Relaxed structures: amorphous Ti43Nb29Si28 oxide

A learned potential made each cell by melting and quenching, and DFT then relaxed it at 0 K.

A cell of the glass, with its volume free (Nb10O71Si9Ti14), relaxed in r2SCAN+rVV10:
104
Lattice="11.0213 0 0 0 11.0213 0 0 0 11.0213" pbc="T T T"
Ti 10.365 0.137 0.05
O 6.289 5.56 0.052
O 10.341 8.552 0.094
Ti 1.967 5.262 0.197
O 0.979 6.865 0.324
O 2.438 1.533 0.421
O 0.994 10.358 0.543
O 8.56 10.905 0.477
O 3.688 5.769 0.653
Ti 4.47 1.502 0.984
O 9.199 5.978 1.173
O 6.221 1.09 1.255
O 6.188 7.939 1.466
O 6.838 3.791 1.643
Nb 5.081 4.852 1.581
Si 7.61 0.39 1.728
O 10.743 1.003 1.704
O 1.634 4.584 1.877
Ti 1.648 0.522 1.97
O 3.91 3.276 2.108
O 3.721 0.629 2.372
O 8.381 1.584 2.555
O 7.267 10.106 2.625
O 9.794 3.956 2.837
Si 6.986 8.513 2.778
Si 2.426 3.563 2.853
O 1.465 2.259 3.049
Nb 9.305 6.049 3.048
O 8.392 7.735 2.969
Ti 10.172 2.122 3.125
O 5.132 5.76 3.11
O 1.91 10.366 3.237
Ti 7.739 3.45 3.368
O 7.833 5.25 3.83
O 3.028 7.182 3.837
O 6.022 8.171 4.023
O 10.669 6.858 4.141
Ti 3.527 10.955 4.217
O 10.714 0.875 4.337
O 6.306 2.917 4.255
O 2.871 4.113 4.305
O 5.181 0.638 4.655
O 8.875 2.645 4.734
Nb 4.519 7.143 4.654
O 3.982 9.358 5.14
O 2.599 0.93 5.349
Si 5.714 1.941 5.415
Ti 0.831 1.461 5.57
Si 3.716 4.15 5.69
O 4.697 5.452 5.768
Si 10.573 7.205 5.751
O 0.211 3.141 5.87
O 4.522 2.819 6.052
O 9.122 6.635 6.174
O 10.611 8.735 6.341
Ti 9.353 3.192 6.422
O 0.738 6.359 6.466
O 6.767 1.57 6.588
O 7.983 4.325 6.656
O 4.071 7.569 6.747
Si 3.593 9.139 6.701
O 2.034 9.406 6.822
O 0.15 0.488 6.942
O 2.636 4.303 6.873
Nb 1.109 4.961 7.705
Ti 8.514 5.791 7.655
Nb 0.397 9.808 7.694
O 10.14 4.495 7.804
O 6.754 6.401 7.836
O 7.984 8.874 7.772
O 8.971 2.126 7.939
O 4.366 9.923 7.889
Ti 5.022 6.358 7.974
Si 7.392 1.656 8.075
O 0.845 3.075 8.595
O 4.672 4.739 8.713
O 7.322 0.261 8.848
O 3.621 2.184 8.764
O 9.882 6.795 8.792
O 1.754 0.068 8.918
O 6.646 2.763 9.003
O 1.84 5.827 9.078
O 1.054 8.585 9.091
O 9.998 10.281 9.189
Nb 8.143 9.605 9.3
O 4.915 7.488 9.425
Nb 1.902 1.735 9.576
Ti 10.095 3.425 9.574
Si 4.094 3.518 9.559
O 8.389 4.806 9.55
Nb 4.481 9.7 9.779
O 10.9 1.663 10.229
O 2.661 3.786 10.317
O 8.08 7.7 10.337
O 6.276 9.388 10.282
O 4.466 0.347 10.513
O 10.894 4.713 10.515
Nb 7.225 3.718 10.573
Nb 10.007 6.765 10.62
Ti 6.364 7.415 10.778
Ti 1.315 8.636 10.818
O 8.724 2.738 10.892
O 5.071 3.218 10.873
O 3.192 8.927 10.869

A cell of the glass, with its volume free (Nb8O66Si9Ti14), relaxed in r2SCAN+rVV10:
97
Lattice="10.9155 0 0 0 10.9155 0 0 0 10.9155" pbc="T T T"
O 6.218 6.973 0.088
O 7.866 9.952 0.204
O 1.807 8.363 0.431
O 5.722 1.347 0.594
O 8.472 4.746 0.629
Nb 3.393 9.652 0.613
O 2.547 5.812 1.011
Si 0.515 9.206 0.994
Ti 7.549 6.379 1.07
O 1.421 10.58 1.239
Nb 6.072 3.033 1.29
O 0.066 5.553 1.656
O 7.722 2.47 2.069
O 6.465 5.187 2.215
O 4.003 10.453 2.209
Si 1.561 5.68 2.307
O 7.961 7.646 2.304
O 4.505 3.183 2.36
O 0.079 8.711 2.449
O 10.185 1.291 2.631
O 2.274 1.823 2.603
Ti 0.978 0.636 2.762
O 2.002 4.295 2.976
Si 3.076 3.112 3.15
Si 8.771 1.887 3.179
O 6.231 9.462 3.206
O 1.779 6.841 3.435
Si 4.672 9.771 3.533
Si 7.227 8.253 3.598
Si 6.017 5.499 3.745
O 3.882 8.374 3.685
O 8.003 0.728 4.007
O 4.426 5.466 3.983
O 9.17 3.186 4.083
Ti 1.04 8.612 4.113
O 1.406 10.427 4.085
O 6.401 7.006 4.222
O 9.1 5.887 4.402
O 6.858 4.438 4.647
O 3.275 2.921 4.742
Si 8.483 4.422 4.839
Ti 3.481 6.875 4.77
O 8.18 8.796 4.802
O 4.647 10.769 4.812
O 10.582 8.481 5.15
Ti 7.818 10.676 5.539
Ti 9.354 7.206 5.63
O 2.234 8.155 5.689
O 2.544 5.498 5.783
O 4.568 7.352 6.282
Nb 3.007 3.85 6.369
O 8.757 4.285 6.419
O 9.07 0.359 6.51
O 6.678 1.121 6.491
Ti 4.993 0.176 6.573
O 6.31 9.483 6.589
O 10.65 6.394 6.663
O 7.853 6.89 6.819
O 3.792 1.629 6.947
O 4.598 4.207 7.166
Ti 3.194 8.33 7.256
Ti 6.258 7.838 7.375
O 3.523 10.071 7.362
O 1.517 3.636 7.56
Ti 8.002 5.104 7.855
Nb 8.035 1.593 7.991
O 9.77 2.303 8.087
O 7.027 3.492 8.183
Ti 0.015 6.945 8.325
O 6.322 5.853 8.429
O 9.81 8.286 8.429
O 1.929 7.595 8.468
O 4.722 7.996 8.612
O 5.343 0.414 8.725
Ti 0.478 2.712 8.743
O 7.94 10.746 8.673
Nb 3.482 1.234 8.792
O 1.517 1.296 8.892
Ti 5.358 4.355 8.895
O 9.488 5.411 8.915
O 6.962 8.416 9.136
O 4 2.805 9.433
O 3.742 5.448 9.418
O 7.652 1.849 9.895
O 0.692 6.181 9.995
Ti 8.846 8.749 10.026
Si 5.534 8.142 10.075
Nb 6.709 0.18 10.224
Nb 2.618 6.595 10.221
O 3.141 10.774 10.185
O 0.07 3.506 10.392
O 5.918 4.054 10.696
O 8.985 7.124 10.844
O 10.369 9.462 10.767
Nb 10.147 5.096 10.892
O 3.991 7.84 10.89
O 5.35 9.626 10.855

A cell of the glass, with its volume free (Nb10O69Si9Ti13), relaxed in r2SCAN+rVV10:
101
Lattice="10.8019 0 0 0 10.8019 0 0 0 10.8019" pbc="T T T"
O 3.244 0.018 0.209
Ti 3.108 5.71 0.341
O 6.652 8.33 0.405
O 4.548 6.834 0.539
Si 4.639 0.7 0.616
O 7.982 1.411 0.839
Nb 0.391 7.236 1.021
O 1.641 8.793 1.066
O 10.521 10.458 1.135
Ti 10.211 1.493 1.224
O 5.75 10.548 1.246
O 1.291 1.641 1.359
O 10.321 5.639 1.496
Ti 1.884 10.453 1.461
Ti 2.587 3.037 1.628
O 4.245 1.874 1.701
O 4.011 4.541 1.744
Si 6.624 9.285 1.71
O 9.537 3.119 1.937
O 6.786 3.55 2.049
O 2.265 6.555 2.105
O 8.149 9.555 2.139
O 1.411 4.075 2.423
Ti 10.478 4.393 2.804
Nb 5.613 4.723 2.783
O 10.414 7.93 2.798
Ti 9.819 9.876 2.808
Ti 7.78 2.115 2.855
O 3.455 10.495 2.875
O 9.341 0.91 2.982
O 6.895 6.082 3.15
O 5.888 8.728 3.066
O 0.955 10.507 3.206
O 6.253 1.323 3.357
Si 2.88 6.682 3.58
Nb 4.31 1.059 3.711
O 3.003 2.525 3.829
O 4.499 6.475 3.812
O 9.945 5.63 4.106
Ti 6.325 7.423 4.221
O 2.416 8.115 4.224
O 8.352 3.149 4.353
O 5.176 3.902 4.397
O 0.191 2.95 4.48
O 2.336 5.454 4.526
O 8.095 7.98 4.473
Nb 9.82 7.343 4.746
O 10.438 9.306 4.779
Nb 1.578 9.673 4.817
O 2.489 0.506 5.219
Ti 1.692 2.196 5.314
O 4.974 0.406 5.361
Ti 3.655 4.548 5.357
O 8.435 0.914 5.541
Nb 9.512 2.58 5.729
O 0.541 6.925 6.11
O 6.267 7.199 6.218
O 2.617 3.351 6.401
O 4.156 8.827 6.382
O 0.385 1.508 6.492
O 8.919 6.598 6.488
Si 4.924 10.214 6.634
O 4.191 5.582 6.663
O 1.352 9.378 6.706
O 9.677 4.107 6.759
O 6.482 9.836 6.888
Nb 8.028 0.068 7.129
Si 7.487 6.842 7.241
O 9.28 9.567 7.152
Si 1.169 7.889 7.296
Ti 4.325 7.27 7.439
Ti 10.329 5.588 7.675
O 4.373 0.258 7.912
O 9.158 1.698 7.856
O 7.051 5.415 7.914
O 2.58 7.398 7.891
O 6.704 1.512 8.083
O 1.15 4.854 8.087
O 4.326 2.893 8.306
O 10.783 7.622 8.384
Ti 0.164 1.195 8.477
O 7.958 7.827 8.489
Si 5.138 1.539 8.551
Nb 2.65 3.82 8.693
O 1.636 2.139 8.869
O 5.326 7.559 8.933
Nb 9.426 8.935 9.141
O 0.086 10.302 9.071
O 9.315 5.407 9.176
O 8.197 10.509 9.319
Si 7.721 5.061 9.356
O 3.625 5.303 9.369
O 7.616 3.495 9.731
Nb 8.028 1.669 9.826
O 9.975 1.819 10.141
O 5.414 1.385 10.157
Si 5.849 7.163 10.438
O 6.865 5.881 10.457
O 1.506 6.414 10.553
O 2.439 3.728 10.724
O 9.824 8.091 10.779

A cell of the glass, with its volume free (Nb10O71Si9Ti14), relaxed in r2SCAN+rVV10:
104
Lattice="11.1507 0 0 0 11.1507 0 0 0 11.1507" pbc="T T T"
O 0.355 8.946 0.059
O 1.522 4.331 0.299
Si 2.974 3.532 0.436
O 3.094 6.748 0.505
O 8.478 6.837 0.609
O 9.968 0.453 0.725
Ti 1.773 8.148 0.809
O 5.388 8.997 0.76
O 0.354 6.595 1.002
O 4.126 4.414 1.159
O 1.462 0.064 1.377
O 4.177 0.054 1.437
Si 0.613 5.063 1.456
O 2.84 2.35 1.563
O 10.397 4.189 1.622
O 7.489 4.463 1.68
O 9.663 8.747 1.814
Si 2.789 0.755 1.923
Nb 10.908 10.38 1.876
Ti 8.409 7.539 2.252
O 6.715 11.053 2.491
O 1.297 8.79 2.551
Ti 8.993 4.115 2.739
Nb 5.557 9.556 2.691
O 1.476 4.902 2.821
O 6.754 8.118 2.823
O 5.495 2.543 2.857
Ti 4.339 3.875 2.905
O 8.448 2.396 3.079
O 3.754 9.047 3.098
O 9.037 6.093 3.182
Ti 6.904 1.516 3.321
O 2.839 0.674 3.536
O 10.54 10.904 3.456
O 5.129 5.241 3.792
Si 2.364 8.578 3.788
O 2.627 7.002 4.055
O 3.011 3.501 4.236
O 9.775 4.137 4.561
O 5.651 9.836 4.624
Nb 1.876 5.374 4.668
O 0.199 6.357 4.737
Ti 2.447 1.806 4.849
O 0.648 1.781 5.045
O 6.509 1.168 5.06
Nb 9.517 6.167 5.209
O 9.054 8.014 5.235
O 1.799 9.225 5.158
O 7.56 5.582 5.316
Nb 5.763 5.319 5.601
Si 6.449 10.808 5.627
Ti 10.778 3.094 5.731
O 8.014 10.373 5.727
O 3.337 5.433 5.991
O 0.92 4.324 6.061
O 3.398 1.071 6.155
O 5.589 3.648 6.262
Si 8.526 9.006 6.412
O 3.814 8.751 6.668
Si 2.166 8.927 6.734
O 5.362 6.65 6.914
O 9.91 5.9 7.002
O 9.689 2.705 7.099
O 5.747 10.584 7.109
O 7.23 8.355 7.174
O 1.535 7.511 7.294
O 9.723 9.281 7.479
O 2.011 10.322 7.574
Nb 5.369 8.507 7.666
Ti 3.441 5.85 7.808
O 7.407 4.429 7.905
Nb 2.944 0.845 8.015
O 1.652 2.168 8.003
Ti 0.289 6.041 8.13
O 4.786 1.709 8.229
O 7.283 2.048 8.241
Ti 5.799 3.358 8.207
O 4.476 4.625 8.47
Nb 8.845 3.479 8.642
O 1.919 5.189 8.63
Ti 6.423 0.532 8.683
O 7.909 10.681 8.73
O 10.837 4.222 8.818
O 4.044 7.317 8.901
Si 9.351 10.003 8.902
O 10.428 11.133 9.317
Ti 1.265 3.339 9.419
O 5.31 9.285 9.393
O 10.856 6.885 9.522
O 3.325 0.185 9.75
O 9.072 2.183 10.045
O 9.151 8.871 10.041
O 3.06 3.045 10.079
O 8.725 4.909 10.074
O 6.29 3.677 10.169
O 5.939 0.519 10.438
Si 10.269 1.16 10.446
O 0.469 2.054 10.424
Nb 4.46 7.631 10.776
O 5.924 6.454 10.864
Ti 4.566 10.601 10.853
Ti 10.074 7.688 11.006
Nb 7.176 4.998 11.057
O 3.046 9.107 11.054

A cell of the glass, with its volume free (Nb8O66Si9Ti14), relaxed in r2SCAN+rVV10:
97
Lattice="10.804 0 0 0 10.804 0 0 0 10.804" pbc="T T T"
O 1.828 8.144 0.086
Si 0.32 2.045 0.199
O 0.041 6.339 0.431
O 1.048 0.619 0.48
O 3.386 9.862 0.533
O 7.355 2.466 0.569
Ti 3.704 7.784 0.668
Si 4.833 10.37 1.077
O 4.722 3.652 1.229
O 8.18 6.518 1.168
O 5.034 6.381 1.312
O 10.74 2.874 1.545
Ti 0.648 7.531 1.697
O 5.005 0.972 1.829
Ti 6.014 2.595 1.797
O 10.399 8.918 1.987
O 5.063 8.995 1.974
Ti 6.684 6.115 2.07
O 6.917 4.372 2.529
O 2.454 7.415 2.465
O 0.522 0.862 3.004
O 7.677 9.199 2.998
Nb 10.651 2.625 3.424
O 10.484 6.891 3.351
O 6.756 6.997 3.648
O 6.174 2.373 3.694
Nb 9.436 8.893 3.747
Ti 5.955 8.994 3.67
O 2.642 9.64 3.734
O 8.819 2.572 3.766
O 0.331 4.403 3.944
Si 2.944 8.063 3.909
O 2.867 1.399 3.976
Ti 7.385 3.816 4.328
O 4.492 7.785 4.252
Si 10.258 5.684 4.447
Nb 1.469 0.136 4.488
Ti 4.527 1.673 4.513
O 8.662 5.199 4.517
O 5.343 10.546 4.484
O 8.852 10.669 4.532
O 0.182 9.476 4.652
O 4.13 3.417 4.953
O 0.015 1.761 5.185
O 2.182 7.513 5.242
O 8.811 7.733 5.184
O 6.086 5.062 5.27
Nb 7.001 6.873 5.611
O 6.54 8.733 5.593
Nb 8.87 1.287 5.653
O 7.612 2.886 5.967
Si 4.709 4.435 6.042
O 10.697 6.084 5.964
O 4.721 1.243 6.315
O 1.936 0.201 6.36
O 7.216 0.535 6.504
O 3.602 5.515 6.457
Nb 5.494 10.245 6.553
Ti 3.313 7.327 6.65
O 4.06 9.11 6.69
O 8.027 6.347 7.15
O 5.553 6.927 7.086
Ti 9.719 7.083 7.112
O 9.63 0.947 7.287
O 5.362 3.656 7.306
Ti 6.424 2.2 7.439
O 9.716 8.931 7.363
Si 2.067 0.795 7.845
O 2.285 2.407 7.8
O 2.253 7.471 8.143
O 6.323 9.181 8.24
O 5.692 0.717 8.459
Nb 9.802 10.294 8.595
O 0.717 0.494 8.736
O 1.584 4.943 8.675
O 7.574 2.624 8.756
O 10.346 6.643 8.799
Nb 6.171 7.156 8.896
O 2.978 10.723 8.887
Si 2.247 3.499 9
Si 6.552 10.421 9.294
O 8.142 10.609 9.44
O 3.749 3.74 9.526
Ti 1.404 6.556 9.467
O 7.891 7.376 9.567
O 5.869 5.468 9.679
O 10.785 9.33 9.857
O 4.784 7.894 9.976
Si 8.356 2.864 10.15
O 9.697 1.923 10.204
O 1.37 2.952 10.225
O 8.807 4.438 10.2
Ti 1.714 10.138 10.204
Ti 9.117 6.191 10.428
Ti 4.433 4.899 10.714
O 2.962 6.064 10.696
O 5.987 10.29 10.765

A cell of the glass, with its volume free (Nb10O71Si9Ti14), relaxed in r2SCAN+rVV10:
104
Lattice="11.115 0 0 0 11.115 0 0 0 11.115" pbc="T T T"
Ti 7.722 8.401 0.09
Ti 6.755 3.507 0.427
O 7.077 6.778 0.357
O 9.54 8.458 0.364
Ti 2.423 7.091 0.492
O 1.58 2.458 0.617
Si 0.973 3.938 0.613
Si 2.599 1.256 0.736
O 2.118 5.102 0.875
O 3.29 8.89 0.889
O 4.055 1.811 1.099
O 0.958 8.597 1.059
O 4.512 6.775 1.155
O 7.053 9.703 1.24
O 6.697 1.523 1.421
Nb 8.299 0.299 1.534
O 5.081 4.073 1.527
Nb 5.194 8.946 1.683
O 2.071 0.281 1.946
O 0.128 4.035 2.036
Si 5.204 1.262 2.074
O 7.525 4.02 2.147
Nb 10.469 8.383 2.106
O 4.926 10.774 2.059
O 9.451 1.635 2.235
Nb 2.131 9.58 2.333
O 10.583 6.585 2.385
Nb 4.124 5.276 2.466
O 2.321 6.898 2.498
O 9.266 10.008 2.526
Ti 1.213 5.46 2.984
O 6.041 8.174 3.061
Ti 10.237 2.763 3.433
O 2.679 4.446 3.413
O 0.624 9.359 3.352
O 3.617 9.166 3.48
O 5.187 1.817 3.59
Si 7.754 4.588 3.624
O 7.335 0.027 3.699
O 5.247 5.783 3.791
O 9.394 4.413 3.944
O 7.853 6.208 3.896
O 0.702 2.17 3.967
O 9.654 8.157 4.038
Nb 8.478 9.682 4.445
Ti 9.826 6.315 4.522
O 0.457 5.757 4.586
Ti 6.094 0.81 4.84
Ti 6.233 7.122 4.839
O 6.953 3.851 4.864
O 9.354 2.211 5.116
Si 4.053 9.284 5.058
O 5.051 10.538 5.246
O 7.32 8.632 5.379
O 4.717 7.904 5.501
O 9.254 10.744 5.636
Ti 1.296 1.941 5.705
O 2.715 9.55 5.913
O 3.039 1.748 5.982
O 4.652 4.144 6.24
Si 6.262 4.435 6.246
O 6.521 6.023 6.243
O 9.626 6.593 6.289
O 6.914 1.296 6.371
O 1.366 3.479 6.601
O 0.033 1.036 6.732
Nb 9.315 1.351 6.757
Ti 3.377 3.247 7.129
Si 2.724 9.294 7.521
O 6.876 3.798 7.63
O 10.048 3.344 7.83
O 2.072 7.845 7.804
Si 10.007 6.561 7.877
O 4.486 2.213 8.117
O 0.295 5.726 8.065
O 4.224 9.244 8.135
O 1.985 10.584 8.111
O 9.301 10.768 8.059
Nb 6.274 1.616 8.445
O 8.27 1.907 8.401
Ti 0.651 3.671 8.516
O 2.524 4.514 8.48
O 10.18 8.078 8.492
O 8.857 5.691 8.627
O 6.203 10.901 8.67
Ti 8.461 3.903 8.757
Ti 1.971 6.353 8.819
O 5.975 7.204 8.752
O 1.223 1.931 8.888
Ti 5.808 9.099 8.955
Si 1.476 0.387 9.325
Nb 9.73 9.722 9.392
O 7.819 9.001 9.489
O 0.196 10.664 9.912
O 3.517 6.661 10.001
O 6.274 2.188 10.179
O 0.262 4.127 10.292
O 5.855 4.687 10.284
O 1.14 6.915 10.334
Nb 5.448 6.446 10.361
O 2.621 0.401 10.485
O 8.284 3.741 10.578
O 5.516 8.707 10.739
O 8.899 11.079 11
